Relaxed crystal structures

Li2CrCl4 (C2/m), relaxed in r2SCAN+rVV10:
{"group": "C2/m", "cell": {"a": 7.28, "b": 9.991, "c": 3.696, "beta": 92.95}, "sites": [["Cr", "2a", 0, 0, 0], ["Li", "4f", 0.25, 0.25, 0.5], ["Cl", "4g", 0, 0.2405, 0], ["Cl", "4i", 0.2454, 0, 0.455]]}

Sr2CrCl6 (C2/m), relaxed in r2SCAN+rVV10:
{"group": "C2/m", "cell": {"a": 7.061, "b": 6.84, "c": 10.048, "beta": 100.09}, "sites": [["Sr", "4i", 0.2889, 0, 0.6754], ["Cr", "2a", 0, 0, 0], ["Cl", "4h", 0, 0.2523, 0.5], ["Cl", "8j", 0.0779, 0.2422, 0.85]]}

K2CrCl4 (P-1), relaxed in r2SCAN+rVV10:
{"group": "P-1", "cell": {"a": 7.168, "b": 4.371, "c": 6.745, "alpha": 89.33, "beta": 108.28, "gamma": 99.07}, "sites": [["Cr", "1a", 0, 0, 0], ["K", "1g", 0, 0.5, 0.5], ["K", "1f", 0.5, 0, 0.5], ["Cl", "2i", 0.7866, 0.9596, 0.2092], ["Cl", "2i", 0.2301, 0.4213, 0.2139]]}

K2CrCl4 (C2/m), relaxed in r2SCAN+rVV10:
{"group": "C2/m", "cell": {"a": 9.041, "b": 11.826, "c": 4.107, "beta": 89.56}, "sites": [["Cr", "2a", 0, 0, 0], ["K", "4f", 0.25, 0.25, 0.5], ["Cl", "4g", 0, 0.2041, 0], ["Cl", "4i", 0.1965, 0, 0.3837]]}

Ca2CrCl6 (P-1), relaxed in r2SCAN+rVV10:
{"group": "P-1", "cell": {"a": 9.62, "b": 5.999, "c": 4.069, "alpha": 85.78, "beta": 80.58, "gamma": 91.63}, "sites": [["Cr", "1a", 0, 0, 0], ["Ca", "2i", 0.3125, 0.4974, 0.3239], ["Cl", "2i", 0.215, 0.2258, 0.8924], ["Cl", "2i", 0.0925, 0.7702, 0.4126], ["Cl", "2i", 0.4404, 0.729, 0.7504]]}

Ca2CrCl6 (P-1), relaxed in r2SCAN+rVV10:
{"group": "P-1", "cell": {"a": 5.422, "b": 4.135, "c": 10.115, "alpha": 80.89, "beta": 76.9, "gamma": 90.92}, "sites": [["Cr", "1a", 0, 0, 0], ["Ca", "2i", 0.807, 0.3085, 0.3463], ["Cl", "2i", 0.184, 0.3667, 0.1151], ["Cl", "2i", 0.6609, 0.8636, 0.2005], ["Cl", "2i", 0.2606, 0.2682, 0.4585]]}

Sr2CrCl6 (P-1), relaxed in r2SCAN+rVV10:
{"group": "P-1", "cell": {"a": 5.504, "b": 4.416, "c": 10.425, "alpha": 80.54, "beta": 78.14, "gamma": 91.56}, "sites": [["Cr", "1a", 0, 0, 0], ["Sr", "2i", 0.8063, 0.3106, 0.3417], ["Cl", "2i", 0.1864, 0.349, 0.1084], ["Cl", "2i", 0.6672, 0.8652, 0.1911], ["Cl", "2i", 0.2597, 0.2678, 0.46]]}

Sr2CrCl6 (P-1), relaxed in r2SCAN+rVV10:
{"group": "P-1", "cell": {"a": 6.123, "b": 9.124, "c": 4.16, "alpha": 89, "beta": 74.95, "gamma": 91.62}, "sites": [["Cr", "1a", 0, 0, 0], ["Sr", "2i", 0.5, 0.2775, 0.261], ["Cl", "2i", 0.2759, 0.9471, 0.3163], ["Cl", "2i", 0.1409, 0.2421, 0.9114], ["Cl", "2i", 0.7189, 0.4398, 0.6679]]}

Ba2CrCl6 (P-1), relaxed in r2SCAN+rVV10:
{"group": "P-1", "cell": {"a": 6.033, "b": 9.545, "c": 4.448, "alpha": 88.19, "beta": 74.47, "gamma": 91.78}, "sites": [["Cr", "1a", 0, 0, 0], ["Ba", "2i", 0.5181, 0.2743, 0.2639], ["Cl", "2i", 0.271, 0.9517, 0.3076], ["Cl", "2i", 0.1206, 0.2363, 0.9336], ["Cl", "2i", 0.7215, 0.4464, 0.6757]]}
